Relaxed point defects in Cu2CdSiTeSe3 (Cm)

Each is one defect in a periodic cell, named by the atoms that it adds and removes. Nearby atoms may have rearranged, and its site needn't be the most stable one. Unless it was free, the lattice is the bulk crystal's, which may come from another functional.

Cd in place of one Te atom (Cd7Cu12Se18Si6Te5, charge +2), relaxed in r2SCAN+rVV10:
48
Lattice="-4.0267 -8.2027 5.53 4.0267 -8.2027 -5.53 8.3474 -4.1014 5.5269" pbc="T T T"
Se 4.201 -12.246 -1.419
Cd 3.896 -8.196 -1.091
Cu 4.074 -14.205 0.001
Cu 8.279 -10.139 0
Cu 4.156 -10.561 0.241
Cu 4.185 -5.831 0.234
Se 6.134 -14.581 1.229
Se 1.999 -14.137 1.248
Se 10.3 -14.127 1.225
Se 2.008 -10.458 1.24
Se 10.314 -10.503 1.229
Se 6.2 -9.986 1.212
Se 6.223 -6.412 1.195
Se 2.04 -5.939 1.236
Se 2.003 -2.278 1.251
Cd 2.317 -16.407 2.56
Si 6.136 -16.415 2.64
Cd 6.235 -12.311 2.621
Si 10.238 -12.315 2.638
Si 1.987 -12.314 2.672
Cd 2.118 -8.201 2.706
Si 6.097 -8.188 2.684
Si 2 -4.092 2.689
Se 0.156 -12.353 4.093
Se 8.472 -12.291 4.105
Se 4.329 -8.201 4.148
Se 4.377 -16.396 4.167
Te 8.096 -16.41 4.2
Te 3.952 -12.303 4.219
Te -0.182 -8.207 4.236
Te 8.081 -8.205 4.211
Te 3.988 -4.106 4.22
Cu 8.326 -18.576 5.498
Cu 4.296 -14.441 5.522
Cu 8.341 -14.221 5.477
Cu 0.052 -10.409 5.519
Cu 8.342 -10.382 5.506
Cu 4.221 -10.147 5.542
Cu 4.19 -6.269 5.546
Cu 8.325 -6.032 5.518
Se 6.272 -10.496 6.748
Se 2.128 -10.02 6.735
Se 6.31 -14.118 6.761
Cd 6.301 -16.402 8.114
Cd 2.251 -12.285 8.135
Cd 6.321 -8.225 8.12
Si 6.209 -12.302 8.182
Se 4.423 -12.31 9.638

Cd in place of one Te atom (Cd7Cu12Se18Si6Te5, charge -2), relaxed in r2SCAN+rVV10:
48
Lattice="-4.0267 -8.2027 5.53 4.0267 -8.2027 -5.53 8.3474 -4.1014 5.5269" pbc="T T T"
Cd 5.992 -8.144 -2.426
Se 4.225 -12.09 -1.369
Cd 3.788 -8.244 -1.005
Cu 4.081 -14.269 -0.237
Cu 8.346 -10.154 -0.056
Cu 0.059 -14.469 0.02
Cu 0.028 -1.877 0.064
Cu 4.203 -10.473 0.425
Cu 4.181 -6.01 0.377
Se 10.226 -14.104 1.128
Se 6.131 -14.602 1.16
Se 2.139 -14.369 1.225
Se 10.329 -10.521 1.218
Se 1.942 -5.653 1.236
Se 1.95 -10.738 1.257
Se 6.338 -10.016 1.314
Se 6.307 -6.356 1.341
Se 2.111 -1.98 1.252
Cd 2.901 -8.198 1.659
Si 6.165 -16.41 2.608
Si 1.924 -12.552 2.629
Cd 6.18 -12.376 2.638
Si 1.944 -3.838 2.596
Si 10.307 -12.36 2.725
Si 6.198 -8.193 2.746
Te 0.156 -8.188 3.86
Se 4.295 -8.252 4.026
Se 4.456 -16.39 4.119
Te 8.165 -16.437 4.147
Se 8.354 -12.314 4.071
Se 0.181 -12.487 4.189
Te 3.896 -12.33 4.205
Te 3.929 -4.085 4.158
Te 8.161 -8.163 4.277
Cu 0.021 -10.304 5.298
Cu 4.157 -6.299 5.419
Cu 4.301 -14.46 5.516
Cu 8.34 -14.245 5.471
Cu 8.291 -10.398 5.482
Cu 4.179 -10.14 5.527
Se 6.237 -10.478 6.749
Se 2.081 -10.025 6.704
Se 6.316 -14.158 6.783
Cd 6.383 -16.477 8.146
Cd 6.419 -8.134 8.085
Si 6.331 -12.305 8.178
Cd 2.28 -12.219 8.216
Se 4.525 -12.288 9.627

Cd in place of one Te atom (Cd7Cu12Se18Si6Te5, charge +1, atomic moments summing to 0.6 μB), relaxed in r2SCAN+rVV10:
48
Lattice="-4.0267 -8.2027 5.53 4.0267 -8.2027 -5.53 8.3474 -4.1014 5.5269" pbc="T T T"
Se 4.216 -12.25 -1.435
Cd 3.941 -8.185 -1.168
Cu 4.079 -14.203 -0.008
Cu 8.273 -10.137 -0.014
Cu 4.181 -10.543 0.209
Cu 4.214 -5.817 0.219
Se 6.143 -14.588 1.219
Se 10.27 -14.108 1.225
Se 2.027 -10.467 1.209
Se 10.294 -10.517 1.226
Se 6.213 -9.996 1.234
Se 6.239 -6.396 1.235
Se 2.053 -5.943 1.203
Se 2.02 -14.163 1.255
Se 2.007 -2.249 1.254
Si 6.146 -16.413 2.639
Si 1.987 -12.325 2.645
Cd 6.213 -12.321 2.619
Si 2.007 -4.084 2.648
Si 10.225 -12.313 2.703
Cd 2.128 -8.205 2.666
Si 6.11 -8.195 2.692
Cd 2.208 -16.407 2.75
Se 0.16 -12.345 4.075
Se 8.393 -12.296 4.107
Se 4.325 -8.21 4.136
Se 4.416 -16.389 4.164
Te 8.115 -16.418 4.192
Te 3.935 -12.301 4.214
Te -0.164 -8.204 4.224
Te 8.086 -8.201 4.226
Te 3.97 -4.106 4.209
Cu 8.329 -18.576 5.514
Cu 4.293 -14.438 5.525
Cu 8.337 -14.232 5.479
Cu 0.043 -10.407 5.512
Cu 8.33 -10.381 5.508
Cu 4.218 -10.149 5.548
Cu 4.194 -6.27 5.527
Cu 8.308 -6.036 5.532
Se 2.125 -10.027 6.741
Se 6.309 -14.124 6.773
Se 6.266 -10.492 6.76
Cd 6.293 -16.434 8.1
Cd 6.337 -8.191 8.102
Cd 2.254 -12.281 8.165
Si 6.215 -12.304 8.187
Se 4.436 -12.311 9.652

Cd in place of one Te atom (Cd7Cu12Se18Si6Te5, charge -1, atomic moments summing to 0.6 μB), relaxed in r2SCAN+rVV10:
48
Lattice="-4.0267 -8.2027 5.53 4.0267 -8.2027 -5.53 8.3474 -4.1014 5.5269" pbc="T T T"
Cd 6.067 -8.163 -2.538
Se 4.222 -12.113 -1.361
Cd 3.771 -8.232 -1.059
Cu 4.058 -14.26 -0.158
Cu 8.299 -10.146 -0.075
Cu 0.02 -14.456 -0.011
Cu 0.017 -1.888 0.047
Cu 4.19 -6.02 0.342
Cu 4.209 -10.426 0.382
Se 10.223 -14.129 1.111
Se 6.126 -14.594 1.173
Se 1.969 -10.686 1.223
Se 10.298 -10.51 1.18
Se 1.951 -5.712 1.201
Se 2.068 -14.294 1.252
Se 6.331 -10.028 1.324
Se 6.305 -6.364 1.341
Se 2.066 -2.068 1.28
Cd 2.923 -8.193 1.736
Si 6.142 -16.411 2.603
Si 10.32 -12.353 2.644
Si 1.956 -3.925 2.632
Si 1.953 -12.474 2.662
Cd 6.236 -12.381 2.655
Si 6.214 -8.199 2.747
Te 0.138 -8.18 3.917
Se 4.318 -8.257 4.042
Se 4.436 -16.371 4.136
Te 8.137 -16.423 4.137
Se 8.434 -12.314 4.077
Se 0.19 -12.463 4.186
Te 3.933 -12.321 4.206
Te 3.945 -4.1 4.161
Te 8.176 -8.173 4.266
Cu 0.007 -10.301 5.351
Cu 4.144 -6.304 5.421
Cu 4.297 -14.443 5.538
Cu 8.324 -14.242 5.463
Cu 8.271 -10.402 5.474
Cu 4.175 -10.149 5.538
Se 2.078 -10.032 6.715
Se 6.321 -14.149 6.788
Se 6.238 -10.48 6.754
Cd 6.388 -16.477 8.127
Cd 6.408 -8.144 8.09
Si 6.335 -12.302 8.194
Cd 2.3 -12.227 8.22
Se 4.529 -12.292 9.643

Cd in place of one Si atom (Cd7Cu12Se18Si5Te6, charge -2), loosely relaxed in r2SCAN+rVV10:
48
Lattice="-4.0267 -8.2027 5.53 4.0267 -8.2027 -5.53 8.3474 -4.1014 5.5269" pbc="T T T"
Se 4.269 -12.228 -1.492
Te 3.873 -8.218 -1.324
Cu 4.132 -14.148 -0.081
Cu 4.118 -10.365 0.004
Cu 4.107 -6.045 -0.008
Cu 0.025 -1.929 0.002
Cu 0.071 -14.497 0.054
Cu 8.197 -10.182 0.141
Cu 0.068 -10.122 0.056
Se 6.211 -14.406 1.004
Se 10.317 -14.142 1.211
Se 10.313 -10.556 1.211
Se 2.052 -5.924 1.243
Se 2.08 -2.245 1.203
Se 2.131 -14.191 1.267
Se 2.102 -10.466 1.316
Se 6.116 -10.063 1.317
Se 6.108 -6.371 1.292
Cd 6.109 -16.428 2.636
Cd 6.314 -12.409 2.582
Si 2.05 -4.062 2.625
Si 2.054 -12.353 2.653
Si 10.251 -12.344 2.659
Cd 2.195 -8.182 2.718
Si 6.121 -8.209 2.658
Cd 2.236 -16.435 2.762
Se 0.196 -12.377 4.022
Se 8.476 -12.306 4.135
Te 4.043 -4.011 4.133
Te 4.035 -12.37 4.176
Te -0.15 -8.184 4.22
Se 4.399 -8.186 4.175
Te 8.139 -8.187 4.167
Se 4.204 -16.421 4.389
Te 8.257 -16.413 4.36
Cu 0.072 -10.434 5.406
Cu 4.277 -6.167 5.433
Cu 8.358 -10.343 5.507
Cu 4.281 -10.193 5.458
Cu 4.167 -14.432 5.63
Se 2.156 -10.221 6.508
Se 6.29 -14.092 6.742
Se 6.292 -10.468 6.752
Cd 6.37 -16.43 8.036
Cd 2.311 -12.226 8.082
Si 6.243 -12.288 8.177
Cd 6.333 -8.199 8.197
Se 4.462 -12.298 9.644

Cd in place of one Si atom (Cd7Cu12Se18Si5Te6, charge -1, atomic moments summing to 0.8 μB), loosely relaxed in r2SCAN+rVV10:
48
Lattice="-4.0267 -8.2027 5.53 4.0267 -8.2027 -5.53 8.3474 -4.1014 5.5269" pbc="T T T"
Se 4.262 -12.232 -1.493
Te 3.864 -8.218 -1.317
Cu 4.142 -14.149 -0.089
Cu 4.121 -10.371 -0.002
Cu 4.108 -6.046 -0.01
Cu 0.028 -1.922 0.001
Cu 0.094 -14.496 0.072
Cu 8.196 -10.174 0.14
Cu 0.083 -10.125 0.068
Se 6.213 -14.399 0.998
Se 10.317 -14.141 1.21
Se 10.32 -10.551 1.208
Se 2.051 -5.925 1.237
Se 2.083 -2.247 1.202
Se 2.15 -14.189 1.276
Se 2.113 -10.463 1.321
Se 6.117 -10.056 1.312
Se 6.109 -6.377 1.287
Cd 6.117 -16.425 2.637
Cd 6.312 -12.397 2.588
Si 2.04 -4.068 2.618
Cd 2.205 -16.439 2.746
Si 2.042 -12.347 2.658
Si 10.247 -12.343 2.661
Cd 2.181 -8.177 2.709
Si 6.135 -8.207 2.666
Se 0.188 -12.373 4.031
Se 8.472 -12.319 4.137
Te 4.041 -4.003 4.139
Te 4.034 -12.38 4.185
Te -0.153 -8.185 4.219
Se 4.392 -8.184 4.158
Te 8.15 -8.189 4.174
Se 4.187 -16.424 4.372
Te 8.257 -16.416 4.366
Cu 0.081 -10.43 5.406
Cu 4.275 -6.169 5.435
Cu 8.355 -10.353 5.502
Cu 4.278 -10.189 5.451
Cu 4.171 -14.448 5.631
Se 2.161 -10.221 6.504
Se 6.298 -14.095 6.743
Se 6.29 -10.469 6.75
Cd 6.367 -16.43 8.041
Cd 2.314 -12.234 8.081
Si 6.238 -12.287 8.179
Cd 6.328 -8.2 8.192
Se 4.456 -12.286 9.651

Si in place of one Se atom (Cd6Cu12Se17Si7Te6, charge -2), relaxed in r2SCAN+rVV10:
48
Lattice="-4.0267 -8.2027 5.53 4.0267 -8.2027 -5.53 8.3474 -4.1014 5.5269" pbc="T T T"
Se 4.308 -12.338 -1.398
Te 3.918 -8.23 -1.336
Cu 4.103 -10.39 -0.014
Cu 0.062 -10.225 -0.004
Cu 8.24 -10.139 -0.022
Cu 0.01 -6.292 -0.014
Cu 4.126 -6.034 -0.049
Cu 0.046 -1.949 0.016
Cu 0.03 -14.589 0.101
Cu 4.102 -14.199 0.114
Si 2.039 -14.081 0.998
Se 6.22 -14.555 1.201
Se 10.262 -10.534 1.239
Se 6.174 -10.041 1.225
Se 6.187 -6.404 1.197
Se 2.069 -5.908 1.212
Se 10.35 -14.172 1.279
Se 2.078 -10.445 1.284
Se 2.089 -2.215 1.253
Cd 2.166 -16.096 2.447
Si 1.997 -12.443 2.548
Cd 2.172 -8.192 2.611
Si 6.149 -8.21 2.635
Si 2.012 -4.052 2.604
Si 6.144 -16.354 2.668
Cd -1.875 -12.35 2.653
Cd 6.237 -12.32 2.663
Si 10.271 -12.331 2.689
Cd -1.966 -4.135 2.754
Se 4.341 -16.402 4.108
Se 8.463 -12.357 4.128
Se 4.381 -8.17 4.12
Se 0.262 -12.252 4.161
Te 3.956 -12.266 4.212
Te 8.136 -8.22 4.184
Te -0.116 -8.142 4.186
Te 4.009 -4.097 4.158
Te 8.083 -16.528 4.26
Cu 4.253 -14.443 5.48
Cu 0.11 -10.296 5.507
Cu 4.257 -10.114 5.534
Cu 4.294 -6.228 5.535
Se 6.307 -14.16 6.75
Se 6.295 -10.489 6.781
Se 2.172 -9.971 6.75
Cd 2.261 -12.291 8.087
Si 6.253 -12.337 8.177
Se 4.428 -12.351 9.596

Si in place of one Se atom (Cd6Cu12Se17Si7Te6, charge -1, atomic moments summing to 0.6 μB), loosely relaxed in r2SCAN+rVV10:
48
Lattice="-4.0267 -8.2027 5.53 4.0267 -8.2027 -5.53 8.3474 -4.1014 5.5269" pbc="T T T"
Se 4.309 -12.335 -1.382
Te 3.917 -8.189 -1.354
Cu 4.129 -10.349 -0.046
Cu 0.047 -10.181 0.007
Cu 8.237 -10.096 -0.044
Cu 4.132 -6.006 -0.034
Cu 0.026 -1.951 -0.004
Cu 4.14 -14.211 0.143
Cu 0.091 -14.586 0.17
Si 2.106 -14.043 1.059
Se 6.264 -14.601 1.237
Se 10.264 -10.521 1.224
Se 2.089 -10.42 1.236
Se 6.178 -10.042 1.22
Se 6.188 -6.405 1.195
Se 2.067 -5.917 1.21
Se 2.073 -2.279 1.218
Se 10.349 -14.175 1.275
Cd 2.064 -16.241 2.353
Si 1.99 -12.34 2.577
Cd 6.237 -12.318 2.65
Cd 2.174 -8.183 2.621
Si 6.145 -8.215 2.632
Si 2.023 -4.086 2.629
Si 6.131 -16.413 2.684
Cd -1.901 -12.337 2.653
Si 10.259 -12.328 2.669
Cd -1.958 -4.137 2.737
Se 4.276 -16.383 4.046
Se 8.464 -12.345 4.117
Se 4.375 -8.187 4.113
Te 3.955 -12.276 4.21
Se 0.251 -12.229 4.156
Te -0.116 -8.151 4.186
Te 8.127 -8.223 4.183
Te 4.01 -4.094 4.187
Te 8.097 -16.513 4.302
Cu 4.254 -14.461 5.484
Cu 8.354 -10.392 5.513
Cu 0.118 -10.286 5.523
Cu 4.257 -10.124 5.532
Cu 4.303 -6.247 5.519
Se 6.296 -14.151 6.75
Se 6.294 -10.485 6.779
Se 2.18 -10.007 6.76
Cd 2.258 -12.321 8.111
Si 6.248 -12.329 8.178
Se 4.438 -12.331 9.616

Si in place of one Te atom (Cd6Cu12Se18Si7Te5, charge -2), relaxed in r2SCAN+rVV10:
48
Lattice="-4.0267 -8.2027 5.53 4.0267 -8.2027 -5.53 8.3474 -4.1014 5.5269" pbc="T T T"
Si 2.133 -8.208 -2.713
Cd 5.806 -8.227 -2.599
Se 4.279 -12.32 -1.399
Si 3.773 -8.208 -1.158
Cu 4.148 -10.219 -0.239
Cu 4.144 -6.195 -0.238
Cu 4.14 -14.26 0.013
Cu 0.047 -10.116 0.007
Cu 8.29 -10.118 0.003
Cu 0.043 -6.271 -0.015
Cu 0.034 -1.94 0.02
Cu 0.024 -14.441 0.064
Se 6.211 -14.597 1.221
Se 10.333 -14.1 1.236
Se 2.135 -10.526 1.161
Se 6.18 -10.02 1.189
Se 6.17 -6.373 1.192
Se 2.136 -5.891 1.158
Se 2.094 -14.183 1.278
Se 10.311 -10.52 1.252
Se 2.081 -2.24 1.261
Cd 2.209 -8.208 2.467
Si 1.996 -12.318 2.617
Cd 6.328 -12.283 2.621
Si 6.155 -8.203 2.607
Si 2.002 -4.1 2.613
Si 6.129 -16.407 2.662
Se 4.322 -16.404 4.069
Se 0.25 -12.287 4.142
Se 8.488 -12.302 4.093
Te -0.077 -8.197 4.14
Se 4.361 -8.199 4.075
Te 8.124 -16.406 4.204
Te 3.996 -12.304 4.171
Te 8.123 -8.199 4.183
Te 3.99 -4.095 4.187
Cu 4.242 -14.475 5.503
Cu 0.108 -10.332 5.53
Cu 4.249 -10.136 5.509
Cu 4.273 -6.258 5.511
Se 6.299 -14.14 6.762
Se 6.3 -10.471 6.762
Se 2.179 -10.033 6.764
Cd 6.423 -16.469 8.152
Cd 2.281 -12.334 8.17
Si 6.249 -12.308 8.17
Cd 6.416 -8.145 8.152
Se 4.486 -12.28 9.666

Si in place of one Te atom (Cd6Cu12Se18Si7Te5, charge -1, atomic moments summing to 0.6 μB), loosely relaxed in r2SCAN+rVV10:
48
Lattice="-4.0267 -8.2027 5.53 4.0267 -8.2027 -5.53 8.3474 -4.1014 5.5269" pbc="T T T"
Si 2.084 -8.204 -2.755
Cd 5.87 -8.228 -2.669
Se 4.263 -12.212 -1.413
Si 3.815 -8.205 -1.233
Cu 4.13 -14.198 -0.052
Cu 4.161 -10.172 -0.081
Cu 4.156 -6.235 -0.095
Cu 0.043 -14.443 0.032
Cu 0.032 -10.115 -0.018
Cu 8.306 -10.115 -0.001
Cu 0.024 -6.274 -0.026
Cu 0.043 -1.929 0.012
Se 6.192 -14.599 1.189
Se 2.106 -14.178 1.247
Se 10.348 -14.099 1.241
Se 2.083 -10.512 1.194
Se 10.336 -10.512 1.241
Se 6.212 -10.017 1.216
Se 6.205 -6.384 1.214
Se 2.089 -5.912 1.193
Se 2.095 -2.25 1.238
Cd 2.199 -8.213 2.541
Si 6.117 -16.408 2.638
Si 2.013 -12.343 2.62
Cd 6.312 -12.321 2.613
Si 6.159 -8.202 2.641
Si 2.019 -4.082 2.616
Se 4.323 -16.403 4.067
Se 0.235 -12.378 4.124
Se 8.481 -12.297 4.084
Se 4.366 -8.196 4.1
Te 8.108 -16.405 4.188
Te 3.999 -12.3 4.176
Te -0.093 -8.205 4.17
Te 8.129 -8.195 4.199
Te 3.992 -4.098 4.197
Cu 4.259 -14.473 5.494
Cu 0.111 -10.393 5.488
Cu 4.253 -10.134 5.52
Cu 4.279 -6.255 5.528
Se 2.172 -10.037 6.744
Se 6.304 -14.136 6.753
Se 6.3 -10.481 6.759
Cd 6.393 -16.444 8.133
Cd 6.385 -8.171 8.137
Cd 2.274 -12.31 8.17
Si 6.249 -12.311 8.17
Se 4.48 -12.285 9.653

Si in place of one Cu atom (Cd6Cu11Se18Si7Te6, charge +3), loosely relaxed in r2SCAN+rVV10:
48
Lattice="-4.0267 -8.2027 5.53 4.0267 -8.2027 -5.53 8.3474 -4.1014 5.5269" pbc="T T T"
Cd 6.175 -8.392 -2.816
Se 4.287 -12.309 -1.359
Te 3.908 -8.18 -1.265
Cu 8.328 -10.122 -0.057
Cu 4.116 -14.294 -0.037
Cu 4.22 -10.356 0.004
Cu 0.03 -6.25 -0.021
Cu -0.01 -1.944 0.041
Cu 0.049 -10.056 0.076
Cu 4.158 -6.011 0.054
Se 6.166 -14.619 1.238
Se 2.007 -14.199 1.225
Se 10.286 -14.163 1.219
Se 2.107 -10.474 1.196
Se 10.378 -10.451 1.223
Se 6.276 -10.009 1.213
Se 6.217 -6.376 1.215
Se 2.068 -5.935 1.228
Se 2.06 -2.335 1.22
Si 6.057 -16.471 2.588
Cd 6.286 -12.29 2.585
Cd 2.205 -8.187 2.624
Si 6.157 -8.197 2.637
Cd -1.818 -4.128 2.598
Si 10.33 -12.414 2.694
Si 1.956 -12.22 2.661
Si 2.018 -4.141 2.668
Se 4.365 -16.386 4.122
Se 0.215 -12.315 4.129
Te 3.968 -12.336 4.125
Se 8.494 -12.287 4.072
Se 4.385 -8.206 4.106
Te 8.134 -16.358 4.191
Te -0.105 -8.254 4.202
Te 8.131 -8.184 4.188
Te 3.97 -4.122 4.249
Cu 4.244 -10.167 5.444
Si 8.356 -18.528 5.5
Cu 4.225 -14.436 5.494
Cu 4.197 -6.3 5.519
Cu 0.118 -10.402 5.554
Se 6.26 -14.047 6.719
Se 6.274 -10.445 6.697
Se 2.198 -10.076 6.721
Cd 2.124 -12.328 8.115
Si 6.339 -12.226 8.131
Cd 6.395 -16.244 8.198
Se 4.439 -12.261 9.692

Si in place of one Cu atom (Cd6Cu11Se18Si7Te6, charge +2, atomic moments summing to 0.7 μB), relaxed in r2SCAN+rVV10:
48
Lattice="-4.0267 -8.2027 5.53 4.0267 -8.2027 -5.53 8.3474 -4.1014 5.5269" pbc="T T T"
Se 4.292 -12.284 -1.383
Te 3.901 -8.163 -1.349
Cu 8.182 -10.128 -0.088
Cu 4.248 -14.22 0.01
Cu 4.158 -10.319 -0.039
Cu 0.08 -10.166 0.045
Cu 0.036 -6.275 -0.019
Cu 4.159 -6.023 0.013
Si 0.004 -14.643 0.086
Se 10.311 -14.162 1.219
Se 10.178 -10.459 1.241
Se 2.118 -10.421 1.246
Se 6.185 -10.056 1.227
Se 6.219 -6.448 1.165
Se 2.079 -5.91 1.208
Se 2.057 -2.28 1.203
Se 6.256 -14.614 1.284
Se 2.21 -14.052 1.303
Cd 2.163 -16.452 2.625
Si 6.093 -16.471 2.637
Si 6.138 -8.226 2.631
Cd -1.88 -4.119 2.647
Si 2.006 -4.1 2.631
Si 10.269 -12.376 2.664
Cd 6.276 -12.304 2.651
Cd -1.94 -12.202 2.694
Si 2.059 -12.19 2.705
Cd 2.158 -8.141 2.653
Se 4.35 -16.379 4.115
Se 0.256 -12.301 4.123
Se 8.49 -12.341 4.121
Se 4.367 -8.193 4.102
Te -0.154 -8.183 4.232
Te 8.114 -8.217 4.188
Te 3.973 -4.119 4.191
Te 8.133 -16.493 4.261
Te 4.011 -12.279 4.254
Cu 4.281 -14.454 5.52
Cu 0.102 -10.368 5.509
Cu 4.276 -10.096 5.525
Cu 4.246 -6.273 5.504
Cu 8.351 -6.036 5.512
Se 6.323 -14.104 6.726
Se 6.309 -10.447 6.736
Se 2.176 -10.029 6.706
Cd 2.083 -12.353 7.983
Si 6.298 -12.271 8.123
Se 4.362 -12.389 9.483

Si in place of one Cd atom (Cd5Cu12Se18Si7Te6, charge +2), relaxed in r2SCAN+rVV10:
48
Lattice="-4.0267 -8.2027 5.53 4.0267 -8.2027 -5.53 8.3474 -4.1014 5.5269" pbc="T T T"
Se 4.231 -12.3 -1.416
Te 4.078 -8.198 -1.429
Cu 4.125 -14.307 -0.068
Cu 0.077 -14.486 -0.01
Cu 4.208 -10.339 -0.02
Cu 0.041 -10.157 -0.037
Cu 8.227 -10.082 -0.041
Cu 0.024 -6.252 -0.032
Cu 4.168 -6.048 -0.024
Cu 0.059 -1.898 -0.009
Se 2.088 -10.62 1.147
Se 6.187 -14.569 1.185
Se 10.342 -14.159 1.194
Se 10.332 -10.469 1.155
Se 6.189 -6.379 1.226
Se 2.078 -5.806 1.173
Se 2.104 -14.389 1.298
Se 6.224 -10.027 1.272
Se 2.079 -2.046 1.299
Si 6.104 -16.43 2.522
Si 10.311 -12.307 2.542
Cd 2.215 -8.217 2.501
Si 2.18 -16.417 2.625
Si 2.059 -12.34 2.688
Cd 6.398 -12.323 2.659
Si 6.165 -8.181 2.661
Si 2.026 -4.078 2.701
Se 4.166 -16.393 3.982
Te -0.102 -8.215 4.046
Se 0.238 -12.31 4.097
Se 8.641 -12.304 4.131
Se 4.346 -8.185 4.075
Te 8.005 -16.428 4.192
Te 4.045 -12.309 4.189
Te 8.16 -8.183 4.2
Te 4.011 -4.075 4.21
Cu 0.059 -10.312 5.447
Cu 4.193 -14.49 5.481
Cu 4.236 -10.118 5.484
Cu 4.255 -6.259 5.488
Se 6.284 -14.147 6.666
Se 6.282 -10.476 6.69
Se 2.133 -10.05 6.672
Cd 6.392 -16.395 8.113
Cd 2.267 -12.296 8.131
Si 6.214 -12.315 8.086
Cd 6.32 -8.24 8.161
Se 4.47 -12.292 9.589

Si in place of one Cd atom (Cd5Cu12Se18Si7Te6, charge +1, atomic moments summing to 0.6 μB), relaxed in r2SCAN+rVV10:
48
Lattice="-4.0267 -8.2027 5.53 4.0267 -8.2027 -5.53 8.3474 -4.1014 5.5269" pbc="T T T"
Te 4.137 -8.19 -1.511
Se 4.249 -12.314 -1.412
Cu 4.209 -10.305 -0.063
Cu 8.221 -10.09 -0.051
Cu 4.198 -6.06 -0.084
Cu 0.076 -14.465 -0.015
Cu 4.107 -14.264 -0.008
Cu 0.066 -1.93 0.003
Se 2.091 -10.476 1.139
Se 10.326 -10.474 1.145
Se 6.185 -14.578 1.192
Se 10.347 -14.164 1.201
Se 6.191 -6.373 1.229
Se 2.105 -5.941 1.156
Se 2.076 -14.163 1.301
Se 6.212 -10.027 1.255
Se 2.067 -2.262 1.312
Si 2.213 -16.417 2.408
Si 10.334 -12.306 2.546
Si 6.078 -16.422 2.561
Cd 6.371 -12.319 2.649
Si 2.043 -12.232 2.642
Cd 2.186 -8.213 2.578
Si 6.156 -8.189 2.655
Si 2.018 -4.188 2.661
Se 4.147 -16.402 3.97
Se 0.241 -12.278 4.083
Se 8.624 -12.299 4.098
Se 4.364 -8.199 4.103
Te 8.013 -16.412 4.19
Te 4.021 -12.289 4.181
Te -0.121 -8.219 4.153
Te 8.154 -8.195 4.186
Te 3.993 -4.103 4.206
Cu 4.182 -14.495 5.456
Cu 8.365 -14.239 5.484
Cu 0.065 -10.358 5.516
Cu 8.369 -10.361 5.49
Cu 4.25 -10.129 5.517
Cu 4.256 -6.267 5.503
Se 6.269 -14.129 6.678
Se 6.301 -10.484 6.73
Se 2.15 -10.048 6.71
Cd 6.398 -16.395 8.103
Si 6.24 -12.318 8.135
Cd 2.271 -12.302 8.163
Cd 6.34 -8.234 8.176
Se 4.476 -12.302 9.625

Cd in place of one Cu atom (Cd13Cu23Se36Si12Te12, charge +1), relaxed in r2SCAN+rVV10:
96
Lattice="-12.4721 0 -5.5258 -0.196 8.2027 -11.058 -0.196 -8.2027 -11.058" pbc="T T T"
Cd -10.675 -0.095 -24.935
Se -8.47 0.001 -23.504
Te -4.748 -0.004 -23.44
Cu -12.754 -2.162 -22.131
Cu -8.606 -1.942 -22.116
Cu -8.633 1.943 -22.125
Cu -12.752 2.162 -22.099
Se -6.566 -2.278 -20.887
Se -10.695 -1.797 -20.918
Se -10.7 1.824 -20.889
Se -6.599 2.279 -20.88
Cd -10.507 -4.094 -19.583
Si -10.748 0.005 -19.461
Cd -6.492 -0.005 -19.484
Cd -10.603 4.099 -19.485
Si -2.533 -0.034 -19.426
Se -8.388 -4.084 -18.014
Se -12.529 0.01 -17.999
Se -4.303 -0.01 -17.977
Se -8.413 4.102 -17.998
Te -4.637 -4.099 -17.91
Te -8.782 0.004 -17.9
Te -0.543 0.013 -17.899
Te -4.687 4.096 -17.876
Cd -12.646 -6.274 -16.611
Cu -8.452 -6.017 -16.639
Cu -8.519 -2.159 -16.598
Cu -4.416 -1.945 -16.59
Cu -12.645 1.936 -16.587
Cu -4.406 1.933 -16.586
Cu -8.526 2.165 -16.591
Cu -8.521 6.041 -16.601
Cu -12.643 -1.873 -16.523
Cu -12.658 6.198 -16.528
Se -6.445 -6.377 -15.364
Se -10.586 -2.282 -15.357
Se -2.364 -2.269 -15.384
Se -6.478 -1.824 -15.356
Se -6.481 1.818 -15.36
Se -10.596 2.278 -15.358
Se -2.357 2.276 -15.36
Se -10.589 5.91 -15.359
Se -6.477 6.384 -15.359
Se -10.417 -5.941 -15.234
Cd -6.371 -4.101 -13.97
Si -2.439 -4.088 -13.974
Cd -2.254 0.003 -13.956
Cd -6.373 4.096 -13.962
Si -10.619 -4.056 -13.888
Cd -10.491 0.008 -13.946
Si -6.524 0 -13.933
Si -10.644 4.087 -13.926
Si -2.408 4.094 -13.932
Se -12.413 -4.113 -12.454
Se -4.172 -4.093 -12.471
Te -0.386 -3.915 -12.512
Se -8.296 0.002 -12.466
Se -12.427 4.105 -12.473
Se -4.182 4.102 -12.47
Te -8.643 -4.085 -12.352
Te -4.548 0.004 -12.38
Te -8.667 4.105 -12.379
Te -0.429 4.084 -12.382
Cu -4.375 -6.036 -11.102
Cu -12.537 -2.162 -11.069
Cu -4.302 -2.156 -11.071
Cu -8.382 -1.926 -11.055
Cu -8.419 1.942 -11.068
Cu -12.547 2.162 -11.083
Cu -4.299 2.164 -11.066
Cu -4.309 6.038 -11.072
Se -10.468 -1.837 -9.86
Se -10.506 1.809 -9.852
Se -6.356 -2.271 -9.816
Se -2.262 -1.808 -9.824
Se -2.251 1.821 -9.84
Se -6.372 2.278 -9.833
Se -2.268 6.389 -9.831
Se -2.424 -6.338 -9.711
Si -10.509 -0.024 -8.45
Si -6.44 -4.098 -8.403
Cd -6.275 0.01 -8.426
Si -2.306 0.016 -8.399
Si -6.404 4.1 -8.413
Cd -2.146 4.09 -8.432
Cd -2.174 -4.005 -8.337
Se -12.365 -0.2 -7.074
Se -4.084 -0.001 -6.938
Te -0.324 -0.002 -6.855
Te -8.581 0.004 -6.846
Cu -4.213 -1.937 -5.536
Cu -4.191 1.941 -5.545
Se -2.153 -2.313 -4.339
Se -2.136 2.293 -4.322
Cd -2.144 -0.019 -3.001
Si -6.329 0.002 -2.885
